Relaxed structures from a DFT study of N2O adsorbed on hydroxylated hexagonal La2O3(0001), with 10.0 OH per nm²

They can include metastable forms and reference structures, such as a clean host or a free molecule. Learned potentials proposed many of the starting structures, and made any amorphous part.

A slab (H12La36N2O61), relaxed in r2SCAN+rVV10 with the first 45 atoms held:
111
Lattice="11.7859 0 0 -5.893 10.2069 0 0 0 29" pbc="T T F"
O 1.963 1.134 5
O 5.891 1.134 5
O 9.82 1.134 5
O -0.001 4.536 5
O 3.927 4.536 5
O 7.856 4.536 5
O -1.966 7.938 5
O 1.963 7.938 5
O 5.891 7.938 5
La -0.001 2.267 5.603
La 3.928 2.267 5.603
La 7.856 2.267 5.603
La -1.965 5.67 5.603
La 1.963 5.67 5.603
La 5.892 5.67 5.603
La -3.93 9.072 5.603
La -0.001 9.072 5.603
La 3.928 9.072 5.603
O 3.926 0 7.106
O 7.855 0 7.106
O 11.784 0 7.106
O 1.962 3.402 7.106
O 5.891 3.402 7.106
O 9.82 3.402 7.106
O -0.002 6.805 7.106
O 3.926 6.805 7.106
O 7.855 6.805 7.106
La 1.96 1.131 8.585
La 5.888 1.131 8.585
La 9.817 1.131 8.585
La -0.005 4.533 8.585
La 3.924 4.533 8.585
La 7.853 4.533 8.585
La -1.969 7.936 8.585
La 1.96 7.936 8.585
La 5.888 7.936 8.585
O -0.004 2.265 9.241
O 3.924 2.265 9.241
O 7.853 2.265 9.241
O -1.968 5.668 9.241
O 1.96 5.668 9.241
O 5.889 5.668 9.241
O -3.933 9.07 9.241
O -0.004 9.07 9.241
O 3.924 9.07 9.241
O 5.877 1.049 11.013
O 1.892 1.158 11.041
O 9.891 1.183 11.043
O 5.885 7.933 10.964
O 3.971 4.571 11.106
O 7.778 4.575 11.08
O -1.913 7.876 11.119
O 1.944 7.904 11.133
O 0.001 4.562 11.255
La 3.905 2.216 11.68
La 7.849 2.22 11.681
La 5.886 5.782 11.738
La -3.958 9.071 11.744
La 0 9.072 11.658
La 3.988 9.116 11.744
La 0 2.251 11.795
La -2.065 5.63 11.75
La 2.044 5.642 11.761
O 5.852 2.787 13.21
O 6.053 9.87 13.246
O 2.487 3.176 13.335
O 9.167 3.264 13.338
O -4.046 7.12 13.301
O 4.045 7.313 13.326
O 3.636 0.121 13.401
O 8.144 0.254 13.391
H 5.866 3.659 13.681
O 0.051 8.664 13.989
O -1.661 5.849 14.125
O 1.749 5.795 14.154
O -0.113 2.365 14.33
O 5.828 5.191 14.256
La 5.891 0.776 14.748
La 1.905 1.265 14.685
La 5.899 7.825 14.745
La 8.061 4.727 14.801
La 9.617 1.432 14.86
La 3.678 4.555 14.904
La -1.987 8.011 14.918
La 2.115 7.999 14.888
La 0 4.628 15.179
O 4.115 2.19 15.69
O 7.356 2.526 15.771
O 4.374 9.474 15.785
O -4.063 9.383 15.893
O 3.886 6.646 16.22
O 7.918 6.647 16.333
O 0.067 6.885 16.282
O 1.832 3.535 16.412
O -1.917 3.619 16.37
O 1.7 9.951 16.381
H 7.529 2.132 16.634
H 4.014 2.211 16.646
H 3.881 9.391 16.61
O -1.1 9.647 16.56
H -4.078 8.881 16.713
H 0.971 9.793 16.999
H -1.859 10.074 16.966
H -0.042 7.374 17.103
H 3.879 6.703 17.178
H 9.532 3.612 17.269
H -3.706 6.528 17.273
H 1.937 3.456 17.363
N 5.138 4.253 17.712
N 6.207 4.272 18.06
O 7.326 4.297 18.431

A slab (H12La36N2O61), relaxed in r2SCAN+rVV10 with the first 45 atoms held:
111
Lattice="11.7859 0 0 -5.893 10.2069 0 0 0 29" pbc="T T F"
O 1.963 1.134 5
O 5.891 1.134 5
O 9.82 1.134 5
O -0.001 4.536 5
O 3.927 4.536 5
O 7.856 4.536 5
O -1.966 7.938 5
O 1.963 7.938 5
O 5.891 7.938 5
La -0.001 2.267 5.603
La 3.928 2.267 5.603
La 7.856 2.267 5.603
La -1.965 5.67 5.603
La 1.963 5.67 5.603
La 5.892 5.67 5.603
La -3.93 9.072 5.603
La -0.001 9.072 5.603
La 3.928 9.072 5.603
O 3.926 0 7.106
O 7.855 0 7.106
O 11.784 0 7.106
O 1.962 3.402 7.106
O 5.891 3.402 7.106
O 9.82 3.402 7.106
O -0.002 6.805 7.106
O 3.926 6.805 7.106
O 7.855 6.805 7.106
La 1.96 1.131 8.585
La 5.888 1.131 8.585
La 9.817 1.131 8.585
La -0.005 4.533 8.585
La 3.924 4.533 8.585
La 7.853 4.533 8.585
La -1.969 7.936 8.585
La 1.96 7.936 8.585
La 5.888 7.936 8.585
O -0.004 2.265 9.241
O 3.924 2.265 9.241
O 7.853 2.265 9.241
O -1.968 5.668 9.241
O 1.96 5.668 9.241
O 5.889 5.668 9.241
O -3.933 9.07 9.241
O -0.004 9.07 9.241
O 3.924 9.07 9.241
O 5.88 1.047 11.011
O 1.892 1.16 11.04
O 9.889 1.178 11.046
O 5.885 7.938 10.961
O 3.975 4.569 11.106
O 7.78 4.572 11.081
O -1.913 7.879 11.117
O 1.943 7.906 11.133
O -0.006 4.563 11.26
La 3.907 2.214 11.677
La 7.851 2.22 11.685
La 2.042 5.641 11.748
La 5.888 5.786 11.738
La -3.958 9.072 11.746
La -0.001 9.071 11.663
La 3.989 9.111 11.746
La -0.001 2.251 11.791
La -2.071 5.636 11.755
O 5.848 2.771 13.211
O 2.476 3.184 13.32
O 9.172 3.259 13.346
O -4.045 7.136 13.295
O 4.05 7.296 13.324
O 6.051 9.861 13.256
O 3.632 0.133 13.408
O 8.144 0.238 13.402
H 5.873 3.648 13.675
O 0.038 8.66 13.998
O 1.74 5.803 14.133
O -1.672 5.856 14.131
O 5.839 5.185 14.23
O -0.109 2.353 14.322
La 1.916 1.281 14.681
La 5.893 0.772 14.765
La 8.055 4.718 14.822
La 5.909 7.827 14.751
La 9.623 1.419 14.862
La 3.68 4.575 14.862
La -1.997 8.008 14.941
La 2.111 7.996 14.881
La -0.003 4.618 15.142
O 4.143 2.244 15.704
O 7.396 2.498 15.739
O 4.348 9.449 15.795
O -4.075 9.413 15.918
O 3.889 6.603 16.234
O 7.893 6.642 16.297
O 0.045 6.869 16.281
O 1.835 3.548 16.395
O -1.899 3.614 16.383
O 1.667 9.899 16.4
H 3.845 9.382 16.616
O -1.157 9.694 16.566
H 4.017 2.246 16.657
H 7.503 2.22 16.655
H -4.095 9.02 16.796
H -1.955 10.142 16.863
H 0.952 9.755 17.034
H 3.892 6.72 17.187
H 0.108 7.249 17.161
H 9.632 3.612 17.308
H 7.915 6.697 17.255
H 1.899 3.479 17.35
N -2.663 8.209 18.883
N -1.547 8.204 19.032
O -0.383 8.192 19.201

A slab (H12La36N2O61), relaxed in r2SCAN+rVV10 with the first 45 atoms held:
111
Lattice="11.7859 0 0 -5.893 10.2069 0 0 0 29" pbc="T T F"
O 1.963 1.134 5
O 5.891 1.134 5
O 9.82 1.134 5
O -0.001 4.536 5
O 3.927 4.536 5
O 7.856 4.536 5
O -1.966 7.938 5
O 1.963 7.938 5
O 5.891 7.938 5
La -0.001 2.267 5.603
La 3.928 2.267 5.603
La 7.856 2.267 5.603
La -1.965 5.67 5.603
La 1.963 5.67 5.603
La 5.892 5.67 5.603
La -3.93 9.072 5.603
La -0.001 9.072 5.603
La 3.928 9.072 5.603
O 3.926 0 7.106
O 7.855 0 7.106
O 11.784 0 7.106
O 1.962 3.402 7.106
O 5.891 3.402 7.106
O 9.82 3.402 7.106
O -0.002 6.805 7.106
O 3.926 6.805 7.106
O 7.855 6.805 7.106
La 1.96 1.131 8.585
La 5.888 1.131 8.585
La 9.817 1.131 8.585
La -0.005 4.533 8.585
La 3.924 4.533 8.585
La 7.853 4.533 8.585
La -1.969 7.936 8.585
La 1.96 7.936 8.585
La 5.888 7.936 8.585
O -0.004 2.265 9.241
O 3.924 2.265 9.241
O 7.853 2.265 9.241
O -1.968 5.668 9.241
O 1.96 5.668 9.241
O 5.889 5.668 9.241
O -3.933 9.07 9.241
O -0.004 9.07 9.241
O 3.924 9.07 9.241
O 5.881 1.046 11.01
O 1.892 1.166 11.047
O 9.889 1.18 11.044
O 5.887 7.938 10.962
O 3.978 4.569 11.098
O 7.78 4.575 11.084
O -1.923 7.878 11.122
O 1.939 7.896 11.134
O -0.001 4.564 11.259
La 3.915 2.216 11.679
La 7.85 2.221 11.683
La 5.886 5.787 11.739
La -3.965 9.08 11.748
La -0.003 9.068 11.656
La 3.983 9.111 11.742
La -0.005 2.252 11.791
La -2.067 5.63 11.759
La 2.05 5.636 11.759
O 5.862 2.766 13.211
O 2.536 3.189 13.348
O 9.175 3.252 13.341
O -4.048 7.168 13.315
O 4.047 7.288 13.314
O 6.002 9.873 13.253
O 3.63 0.134 13.412
O 8.145 0.22 13.392
H 5.874 3.642 13.672
O 0.029 8.647 13.983
O -1.689 5.835 14.138
O 5.845 5.191 14.231
O 1.743 5.787 14.152
O -0.077 2.382 14.314
La 1.945 1.307 14.702
La 5.891 7.843 14.744
La 5.903 0.753 14.758
La 9.662 1.405 14.825
La 8.051 4.695 14.84
La 3.699 4.578 14.905
La -2.019 8.003 14.915
La 2.101 7.988 14.869
La -0.004 4.637 15.186
O 4.171 2.229 15.717
O 7.446 2.44 15.702
O 4.321 9.44 15.819
O -4.098 9.401 15.895
O 3.89 6.61 16.257
O 7.909 6.619 16.332
O 0.046 6.879 16.284
O 1.84 3.525 16.404
O -1.899 3.595 16.39
O 1.656 9.857 16.413
H 7.532 2.19 16.629
H 3.754 9.43 16.602
O -1.138 9.643 16.558
H 4.108 2.233 16.676
H -4.141 9.032 16.782
H 0.908 9.705 17.009
H -1.882 10.085 16.975
H -0.047 7.384 17.097
H 3.811 6.945 17.154
H 9.65 3.551 17.32
H -3.716 6.718 17.273
H 1.938 3.438 17.355
O 5.711 4.38 17.4
N 5.758 5.336 18.093
N 5.811 6.241 18.757
